NaAg3HfS4 (Ima2)

This crystal was modelled from NaAg3HfS4 (P-43m; itself a constructed crystal) by rearranging the Na and Ag atoms into a pattern of space group Ima2.

Method
HSE06: hybrid DFT (VASP), gave the structure
r2SCAN: meta-GGA DFT (VASP), relaxed for itself
PET-MAD-S 1.6: machine-learned potential, relaxed for itself

Computing times, on virtual CPUs of a shared Intel Xeon server
Method | k-points | One run
HSE06 (VASP) | 2×2×2 | 13 min on 16 CPUs
r2SCAN (VASP) | 3×3×3 | 3.1 min on 6 CPUs
SCAN (VASP) | 3×3×3 | 8 min on 2 CPUs
MS0 (VASP) | 3×3×3 | 7.6 min on 2 CPUs
TPSSh (VASP) | 2×2×2 | 4.2 min on 16 CPUs
PET-MAD-S 1.6 | n/a | under 1 s on 1 CPU
One run is the wall time to compute the 18-atom cell from scratch, at fixed geometry with those k-points, plus any analysis of its bands, orbitals and charges, which differs between methods. Semilocal runs correct the energies, forces and stresses of HSE06 (VASP) for a coarse k-mesh, and a single run's time leaves them out.

An atom moved by 1.5 Å as the cell relaxed, so its bonds may not be those that it was built with. The cell's proportions changed by 24% as it relaxed. The formation energy's elemental references include the S8 molecule. The HSE06 k-mesh is coarse, which can put its gap about 0.05 eV off.

Properties
Property | HSE06 | r2SCAN | PET-MAD-S 1.6
Band gap (eV) | 2.42 | 1.85 | n/a
Formation energy (eV/atom) | −0.801 | −0.823 | −0.816
Volume per atom (Å³) | 25.22 | 24.31 | 24.17
Bulk modulus (GPa) | n/a | n/a | 25
Harmonic-mean electron mass (m_e) | n/a | 0.462 | n/a
Harmonic-mean hole mass (m_e) | n/a | 1.39 | n/a

In HSE06 the gap is indirect; the valence edge is mainly S p and Ag d; the conduction edge is mainly Ag s and S s. LDA in the program GPAW disagrees on the band gap, giving 1.16 eV.

Stability
At 0 K, PET-MAD-S 1.6 finds no imaginary vibration at the zone centre. In HSE06 another ordering, of space group P-43m, lies 86 meV/atom lower.

Structure
Orthorhombic, Ima2 (No. 46), with a = 7.978 Å, b = 9.873 Å, c = 11.525 Å
Ag 4b (1/4, 0.105, 0.2725), 4a (0, 0, 0.5385), 4b (3/4, 0.187, 0.2557)
S 4b (3/4, 0.038, 0.0788), 4b (1/4, 0.570, 0.1618), 8c (0.000, 0.208, 0.3938)
Na 4a (0, 0, 0.8966)
Hf 4b (1/4, 0.734, 0.0085)

Na has 4 S at 2.88 to 2.92 Å.